Relaxed structures: P63/mmc MgMoN2(0001) on P6322 BaAl2O4(10-10)

6 cells of MgMoN2(0001) on 1 of BaAl2O4(10-10), with [1-100] along [1-210]; the film is strained by +3.0% and +1.7% in the plane and −0.8% along its normal. The learned potential PET-MAD placed the film on the substrate, for up to three pairs of terminations. DFT then relaxed up to 6 Å on each side of the interface, with the rest of the substrate held and the rest of the film rigid, and the same atoms of each slab alone.

The interface (20 Al, 10 Ba, 30 Mg, 30 Mo, 60 N and 40 O atoms), relaxed in r2SCAN+rVV10:
190
Lattice="5.1834 0 0 0 8.8667 0 0 0 60.48" pbc="T T F"
O 4.153 0.147 6.536
O 1.029 4.288 6.53
Ba 2.593 2.218 6.646
Ba 2.594 6.656 6.768
O 0 6.649 7.795
Al 0.137 4.872 7.885
Al 5.048 8.427 7.888
O 1.555 0.036 8.087
O 3.63 4.395 8.083
O 1.014 4.578 9.403
O 4.169 8.718 9.404
Al 2.537 0.462 9.483
O 2.595 2.217 9.455
Al 2.648 3.971 9.48
Ba 0 6.651 10.935
O 1.783 0.033 10.998
Ba 0 2.219 10.983
O 3.397 4.4 10.997
O 4.272 0 12.548
O 0.911 4.433 12.548
Al 2.592 4.911 12.466
O 2.592 6.65 12.466
Al 2.592 8.389 12.466
O 1.68 0 13.88
O 3.503 4.433 13.88
Al 0 0.477 13.962
O 0 2.217 13.962
Al 0 3.956 13.962
O 4.415 0 15.459
Ba 2.592 2.217 15.459
O 0.769 4.433 15.459
Ba 2.592 6.65 15.459
O 1.68 0 17.037
O 3.503 4.433 17.037
Al 0 4.911 16.955
O 0 6.65 16.955
Al 0 8.389 16.955
O 4.272 0 18.369
O 0.911 4.433 18.369
Al 2.592 0.477 18.451
O 2.592 2.217 18.451
Al 2.592 3.956 18.451
O 1.823 0 19.948
Ba 0 2.217 19.948
O 3.361 4.433 19.948
Ba 0 6.65 19.948
Al 2.592 4.911 21.444
O 2.592 6.65 21.444
Al 2.592 8.389 21.444
O 4.272 0 21.526
O 0.911 4.433 21.526
O 1.725 0.032 22.879
Al 0.025 0.462 22.924
Al 5.157 3.954 22.936
O 3.455 4.4 22.887
O 5.18 2.207 23.072
O 4.499 8.558 24.3
O 0.641 4.621 24.4
Ba 2.408 6.666 24.418
Ba 2.66 2.196 24.615
Al 5.14 4.929 25.967
Al 4.837 8.263 25.966
O 4.497 6.552 26.144
O 3.982 3.806 26.652
O 3.846 0.546 26.805
O 1.185 8.473 26.781
O 1.704 2.316 27.086
O 1.306 4.976 27.07
Al 2.339 0.721 27.633
Al 2.543 3.841 27.711
Mg 5.141 0.596 28.343
Mg 0.138 3.503 28.277
Mg 0.385 6.493 28.257
N 1.884 0.602 29.413
N 4.525 5.046 29.418
N 4.544 7.937 29.45
N 4.496 2.104 29.453
N 1.935 3.616 29.458
N 1.928 6.53 29.534
Mo 3.644 0.601 30.701
Mo 1.071 2.096 30.716
Mo 3.656 3.576 30.708
Mo 1.077 5.064 30.747
Mo 3.64 6.516 30.691
Mo 1.074 7.982 30.74
N 1.931 0.619 31.984
N 4.517 2.088 31.985
N 1.937 3.562 31.998
N 4.509 5.044 31.991
N 1.933 6.525 32.028
N 4.507 7.999 31.991
Mg 0.197 0.61 33.319
Mg 2.793 2.09 33.322
Mg 0.199 3.568 33.321
Mg 2.794 5.046 33.327
Mg 0.191 6.523 33.324
Mg 2.793 8 33.324
N 3.654 0.612 34.652
N 1.062 2.09 34.652
N 3.654 3.567 34.652
N 1.062 5.045 34.652
N 3.654 6.523 34.652
N 1.062 8.001 34.652
Mo 1.922 0.611 35.936
Mo 4.514 2.089 35.936
Mo 1.922 3.567 35.936
Mo 4.514 5.045 35.936
Mo 1.922 6.522 35.936
Mo 4.514 8 35.936
N 3.655 0.61 37.219
N 1.063 2.088 37.219
N 3.655 3.566 37.219
N 1.063 5.043 37.219
N 3.655 6.521 37.219
N 1.063 7.999 37.219
Mg 0.199 0.611 38.542
Mg 2.79 2.089 38.542
Mg 0.199 3.566 38.542
Mg 2.79 5.044 38.542
Mg 0.199 6.522 38.542
Mg 2.79 8 38.542
N 1.928 0.611 39.866
N 4.519 2.089 39.866
N 1.928 3.567 39.866
N 4.519 5.045 39.866
N 1.928 6.522 39.866
N 4.519 8 39.866
Mo 3.66 0.611 41.148
Mo 1.068 2.088 41.148
Mo 3.66 3.566 41.148
Mo 1.068 5.044 41.148
Mo 3.66 6.522 41.148
Mo 1.068 7.999 41.148
N 1.928 0.611 42.431
N 4.52 2.088 42.431
N 1.928 3.566 42.431
N 4.52 5.044 42.431
N 1.928 6.522 42.431
N 4.52 7.999 42.431
Mg 0.2 0.611 43.755
Mg 2.791 2.089 43.755
Mg 0.2 3.567 43.755
Mg 2.791 5.045 43.755
Mg 0.2 6.522 43.755
Mg 2.791 8 43.755
N 3.654 0.612 45.077
N 1.062 2.09 45.077
N 3.654 3.567 45.077
N 1.062 5.045 45.077
N 3.654 6.523 45.077
N 1.062 8.001 45.077
Mo 1.922 0.611 46.361
Mo 4.514 2.089 46.361
Mo 1.922 3.567 46.361
Mo 4.514 5.045 46.361
Mo 1.922 6.522 46.361
Mo 4.514 8 46.361
N 3.655 0.61 47.644
N 1.063 2.088 47.644
N 3.655 3.566 47.644
N 1.063 5.043 47.644
N 3.655 6.521 47.644
N 1.063 7.999 47.644
Mg 0.207 0.612 48.972
Mg 2.786 2.09 48.977
Mg 0.207 3.567 48.972
Mg 2.786 5.045 48.977
Mg 0.207 6.523 48.972
Mg 2.786 8.001 48.977
N 1.913 0.61 50.304
N 4.537 2.088 50.257
N 1.913 3.566 50.304
N 4.537 5.044 50.257
N 1.913 6.521 50.304
N 4.537 7.999 50.257
Mo 3.679 0.607 51.526
Mo 3.679 3.562 51.526
Mo 3.679 6.518 51.526
Mo 1.05 2.085 51.603
Mo 1.05 5.041 51.603
Mo 1.05 7.996 51.603
N 1.959 0.608 52.832
N 4.507 2.086 52.756
N 1.959 3.563 52.832
N 4.507 5.041 52.756
N 1.959 6.519 52.832
N 4.507 7.997 52.756
Mg 2.847 2.088 53.969
Mg 2.847 5.043 53.969
Mg 2.847 7.999 53.969

The strained slab of P63/mmc MgMoN2(0001) alone (30 Mg, 30 Mo and 60 N atoms), relaxed in r2SCAN+rVV10:
120
Lattice="5.1834 0 0 0 8.8667 0 0 0 40.32" pbc="T T F"
Mg 0.244 0.612 7.358
Mg 0.244 3.567 7.358
Mg 0.244 6.523 7.358
N 1.89 0.612 8.542
N 4.56 2.09 8.456
N 1.89 3.567 8.542
N 4.56 5.045 8.456
N 1.89 6.523 8.542
N 4.56 8.001 8.456
Mo 3.633 0.612 9.679
Mo 3.633 3.567 9.679
Mo 3.633 6.523 9.679
Mo 1.079 2.09 9.765
Mo 1.079 5.045 9.765
Mo 1.079 8.001 9.765
N 1.943 0.612 11.028
N 4.498 2.09 10.985
N 1.943 3.567 11.028
N 4.498 5.045 10.985
N 1.943 6.523 11.029
N 4.498 8.001 10.985
Mg 0.19 0.612 12.326
Mg 2.796 2.09 12.333
Mg 0.19 3.567 12.326
Mg 2.796 5.045 12.333
Mg 0.19 6.523 12.326
Mg 2.796 8.001 12.333
N 3.652 0.612 13.664
N 1.06 2.09 13.664
N 3.652 3.567 13.664
N 1.06 5.045 13.664
N 3.652 6.523 13.664
N 1.06 8.001 13.664
Mo 1.92 0.611 14.948
Mo 4.512 2.089 14.948
Mo 1.92 3.567 14.948
Mo 4.512 5.045 14.948
Mo 1.92 6.522 14.948
Mo 4.512 8 14.948
N 3.652 0.61 16.231
N 1.061 2.088 16.231
N 3.652 3.566 16.231
N 1.061 5.043 16.231
N 3.652 6.521 16.231
N 1.061 7.999 16.231
Mg 0.196 0.611 17.553
Mg 2.788 2.089 17.553
Mg 0.196 3.567 17.553
Mg 2.788 5.044 17.553
Mg 0.196 6.522 17.553
Mg 2.788 8 17.553
N 1.925 0.612 18.878
N 4.517 2.089 18.878
N 1.925 3.567 18.878
N 4.517 5.045 18.878
N 1.925 6.523 18.878
N 4.517 8 18.878
Mo 3.658 0.611 20.16
Mo 1.066 2.088 20.16
Mo 3.658 3.566 20.16
Mo 1.066 5.044 20.16
Mo 3.658 6.522 20.16
Mo 1.066 7.999 20.16
N 1.926 0.611 21.442
N 4.518 2.088 21.442
N 1.926 3.566 21.442
N 4.518 5.044 21.442
N 1.926 6.522 21.442
N 4.518 7.999 21.442
Mg 0.197 0.611 22.767
Mg 2.789 2.089 22.767
Mg 0.197 3.567 22.767
Mg 2.789 5.045 22.767
Mg 0.197 6.522 22.767
Mg 2.789 8 22.767
N 3.652 0.612 24.089
N 1.06 2.09 24.089
N 3.652 3.567 24.089
N 1.06 5.045 24.089
N 3.652 6.523 24.089
N 1.06 8.001 24.089
Mo 1.92 0.611 25.373
Mo 4.512 2.089 25.373
Mo 1.92 3.567 25.373
Mo 4.512 5.045 25.373
Mo 1.92 6.522 25.373
Mo 4.512 8 25.373
N 3.652 0.61 26.656
N 1.061 2.088 26.656
N 3.652 3.566 26.656
N 1.061 5.043 26.656
N 3.652 6.521 26.656
N 1.061 7.999 26.656
Mg 0.204 0.612 27.983
Mg 2.784 2.09 27.989
Mg 0.204 3.568 27.983
Mg 2.784 5.045 27.989
Mg 0.204 6.523 27.983
Mg 2.784 8.001 27.989
N 1.911 0.61 29.316
N 4.535 2.088 29.269
N 1.911 3.566 29.316
N 4.535 5.044 29.269
N 1.911 6.521 29.316
N 4.535 7.999 29.269
Mo 3.677 0.607 30.538
Mo 3.677 3.562 30.538
Mo 3.677 6.518 30.538
Mo 1.048 2.085 30.614
Mo 1.048 5.041 30.614
Mo 1.048 7.996 30.614
N 1.957 0.608 31.843
N 4.505 2.086 31.767
N 1.957 3.563 31.843
N 4.505 5.041 31.767
N 1.957 6.519 31.843
N 4.505 7.997 31.767
Mg 2.845 2.088 32.981
Mg 2.845 5.043 32.981
Mg 2.845 7.999 32.981

The interface (20 Al, 10 Ba, 30 Mg, 30 Mo, 60 N and 40 O atoms), relaxed in r2SCAN+rVV10:
190
Lattice="5.1834 0 0 0 8.8667 0 0 0 61.44" pbc="T T F"
O 0.01 6.65 6.693
O 1.659 0.217 6.842
O 3.529 4.227 6.844
Al 4.998 5.011 7.005
Al 0.196 8.29 7.008
O 4.262 0.03 8.137
O 0.925 4.395 8.136
Al 2.592 0.54 8.263
Al 2.598 3.892 8.264
O 2.599 2.216 8.739
O 3.361 4.617 9.697
O 1.825 8.683 9.695
Ba 0.003 2.218 9.756
Ba 5.183 6.651 9.969
Al 2.599 4.919 11.243
Al 2.585 8.382 11.244
O 4.266 0 11.328
O 0.919 4.433 11.328
O 2.593 6.651 11.396
O 1.68 0 12.658
Al 0 0.477 12.74
O 0 2.217 12.74
Al 0 3.956 12.74
O 3.503 4.433 12.658
O 4.415 0 14.236
Ba 2.592 2.217 14.236
O 0.769 4.433 14.236
Ba 2.592 6.65 14.236
Al 0 4.911 15.733
O 0 6.65 15.733
Al 0 8.389 15.733
O 1.68 0 15.815
O 3.503 4.433 15.815
O 4.272 0 17.147
O 0.911 4.433 17.147
Al 2.592 0.477 17.229
O 2.592 2.217 17.229
Al 2.592 3.956 17.229
O 1.823 0 18.725
Ba 0 2.217 18.725
O 3.361 4.433 18.725
Ba 0 6.65 18.725
Al 2.592 4.911 20.222
O 2.592 6.65 20.222
Al 2.592 8.389 20.222
O 4.272 0 20.304
O 0.911 4.433 20.304
O 1.68 0 21.636
O 3.503 4.433 21.636
Al 0 0.477 21.718
O 0 2.217 21.718
Al 0 3.956 21.718
Ba 2.589 2.245 23.138
O 0.741 4.465 23.212
Ba 2.602 6.653 23.243
O 4.437 8.807 23.206
Al 5.17 4.883 24.749
Al 0.058 8.433 24.731
O 1.669 0.308 24.769
O 3.482 4.342 24.838
O 0.115 6.659 24.775
O 4.291 0.095 26.09
O 0.853 4.249 26.113
Al 2.614 0.534 26.241
Al 2.566 3.965 26.302
O 2.664 2.248 26.89
O 1.871 8.477 27.488
O 3.103 4.813 27.715
Ba 0.126 6.561 27.796
Ba 0.095 1.756 28.05
Mg 2.715 3.165 29.055
Mg 2.571 8.792 29.216
Mg 2.688 5.807 29.281
N 1.784 1.534 30.156
N 1.735 7.303 30.234
N 4.332 8.848 30.193
N 4.317 2.959 30.262
N 1.705 4.412 30.276
N 4.35 5.907 30.315
Mo 0.853 8.852 31.448
Mo 3.48 1.472 31.499
Mo 0.857 2.945 31.476
Mo 0.852 5.888 31.517
Mo 3.484 7.373 31.544
Mo 3.482 4.415 31.568
N 1.726 1.458 32.745
N 4.342 2.925 32.799
N 1.719 4.409 32.801
N 4.338 5.902 32.829
N 1.723 7.386 32.778
N 4.343 8.863 32.77
Mg 0.014 1.46 34.112
Mg 2.593 2.935 34.115
Mg 0.011 4.414 34.133
Mg 2.592 5.897 34.126
Mg 0.014 7.38 34.124
Mg 2.593 8.855 34.106
N 3.463 1.463 35.444
N 0.871 2.94 35.444
N 3.463 4.418 35.444
N 0.871 5.896 35.444
N 3.463 7.374 35.444
N 0.871 8.851 35.444
Mo 1.731 1.462 36.727
Mo 4.323 2.94 36.727
Mo 1.731 4.418 36.727
Mo 4.323 5.895 36.727
Mo 1.731 7.373 36.727
Mo 4.323 8.851 36.727
N 3.463 1.461 38.011
N 0.872 2.938 38.011
N 3.463 4.416 38.011
N 0.872 5.894 38.011
N 3.463 7.372 38.011
N 0.872 8.85 38.011
Mg 0.007 1.462 39.333
Mg 2.599 2.939 39.333
Mg 0.007 4.417 39.333
Mg 2.599 5.895 39.333
Mg 0.007 7.373 39.333
Mg 2.599 8.851 39.333
N 1.736 1.462 40.657
N 4.328 2.94 40.657
N 1.736 4.418 40.657
N 4.328 5.896 40.657
N 1.736 7.373 40.657
N 4.328 8.851 40.657
Mo 3.469 1.461 41.939
Mo 0.877 2.939 41.939
Mo 3.469 4.417 41.939
Mo 0.877 5.895 41.939
Mo 3.469 7.372 41.939
Mo 0.877 8.85 41.939
N 1.737 1.461 43.222
N 4.329 2.939 43.222
N 1.737 4.417 43.222
N 4.329 5.895 43.222
N 1.737 7.372 43.222
N 4.329 8.85 43.222
Mg 0.008 1.462 44.547
Mg 2.6 2.94 44.547
Mg 0.008 4.418 44.547
Mg 2.6 5.895 44.547
Mg 0.008 7.373 44.547
Mg 2.6 8.851 44.547
N 3.463 1.463 45.868
N 0.871 2.94 45.868
N 3.463 4.418 45.868
N 0.871 5.896 45.868
N 3.463 7.374 45.868
N 0.871 8.851 45.868
Mo 1.731 1.462 47.152
Mo 4.323 2.94 47.152
Mo 1.731 4.418 47.152
Mo 4.323 5.895 47.152
Mo 1.731 7.373 47.152
Mo 4.323 8.851 47.152
N 3.463 1.461 48.435
N 0.872 2.938 48.435
N 3.463 4.416 48.435
N 0.872 5.894 48.435
N 3.463 7.372 48.435
N 0.872 8.85 48.435
Mg 0.004 1.463 49.768
Mg 2.607 2.94 49.763
Mg 0.004 4.418 49.768
Mg 2.607 5.896 49.763
Mg 0.004 7.374 49.768
Mg 2.607 8.852 49.763
N 1.754 1.461 51.048
N 1.754 4.417 51.048
N 1.754 7.372 51.048
N 4.314 2.939 51.095
N 4.314 5.894 51.095
N 4.314 8.85 51.095
Mo 0.896 2.935 52.317
Mo 0.896 5.891 52.317
Mo 0.896 8.846 52.317
Mo 3.451 1.458 52.394
Mo 3.451 4.414 52.394
Mo 3.451 7.369 52.394
N 1.724 1.459 53.547
N 1.724 4.414 53.547
N 1.724 7.37 53.547
N 4.36 2.936 53.623
N 4.36 5.892 53.623
N 4.36 8.848 53.623
Mg 0.064 1.461 54.76
Mg 0.064 4.416 54.76
Mg 0.064 7.372 54.76
